Relaxed crystal structures

InAlI4 (P21/m), relaxed in r2SCAN+rVV10:
{"group": "P2_1/m", "cell": {"a": 7.08, "b": 11.661, "c": 12.005, "beta": 96.14}, "sites": [["In", "4f", 0.0923, 0.0185, 0.2985], ["Al", "2e", 0.0676, 0.25, 0.0272], ["Al", "2e", 0.2776, 0.25, 0.5572], ["I", "2e", 0.3991, 0.25, 0.3631], ["I", "2e", 0.827, 0.25, 0.1719], ["I", "2e", 0.8826, 0.25, 0.8333], ["I", "2e", 0.9167, 0.25, 0.5117], ["I", "4f", 0.2741, 0.0718, 0.0524], ["I", "4f", 0.3873, 0.0693, 0.6632]]}

InI (Cmcm), relaxed in r2SCAN+rVV10:
{"group": "Cmcm", "cell": {"a": 4.831, "b": 12.653, "c": 4.711}, "sites": [["In", "4c", 0, 0.4005, 0.25], ["I", "4c", 0, 0.147, 0.25]]}

CuAlI4 (I-4), relaxed in r2SCAN+rVV10:
{"group": "I-4", "cell": {"a": 6.085, "c": 11.453}, "sites": [["Cu", "2a", 0, 0, 0], ["Al", "2c", 0, 0.5, 0.25], ["I", "8g", 0.2488, 0.2573, 0.1242]]}

CuAlI4 (P-43n), relaxed in r2SCAN+rVV10:
{"group": "P-43n", "cell": {"a": 11.805}, "sites": [["Cu", "6d", 0.25, 0, 0.5], ["Al", "6c", 0.25, 0.5, 0], ["I", "24i", 0.1265, 0.1298, 0.3716]]}

AlI3 (P21/c), relaxed in r2SCAN+rVV10:
{"group": "P2_1/c", "cell": {"a": 9.568, "b": 6.048, "c": 11.897, "beta": 107.98}, "sites": [["Al", "4e", 0.1952, 0.0017, 0.0484], ["I", "4e", -0.0008, 0.2299, 0.1183], ["I", "4e", 0.3291, 0.2532, 0.9526], ["I", "4e", 0.3314, 0.7521, 0.2108]]}

YAl3I12 (R3c), relaxed in r2SCAN+rVV10:
{"group": "R3c", "cell": {"a": 14.526, "c": 21.141}, "sites": [["Y", "6a", 0, 0, 0], ["Al", "18b", 0.3415, 0.3398, 0.1257], ["I", "18b", 0.163, 0.1703, 0.0844], ["I", "18b", 0.329, 0.4996, 0.0759], ["I", "18b", 0.4946, 0.3363, 0.0766], ["I", "18b", 0.3279, 0.3344, 0.2424]]}

YI3 (R-3), no spin, relaxed in r2SCAN+rVV10:
{"group": "R-3", "cell": {"a": 7.493, "c": 20.814}, "sites": [["Y", "6c", 0, 0, 0.1663], ["I", "18f", 0.3342, 0.3252, 0.0825]]}

YAlI6 (Fdd2), relaxed in r2SCAN+rVV10:
{"group": "Fdd2", "cell": {"a": 8.355, "b": 11.906, "c": 25.139}, "sites": [["Al", "8a", 0, 0, 0.0837], ["Y", "8a", 0, 0, 0.9168], ["I", "16b", 0.2393, 0.0055, 0.0065], ["I", "16b", 0.9913, 0.2325, 0.0837], ["I", "16b", 0.0108, 0.7472, 0.9107]]}

CuAlI4 (P-42c), relaxed in r2SCAN+rVV10:
{"group": "P-42c", "cell": {"a": 6.077, "c": 11.444}, "sites": [["Cu", "2e", 0, 0, 0], ["Al", "2b", 0.5, 0, 0.25], ["I", "8n", 0.25, 0.2583, 0.6239]]}
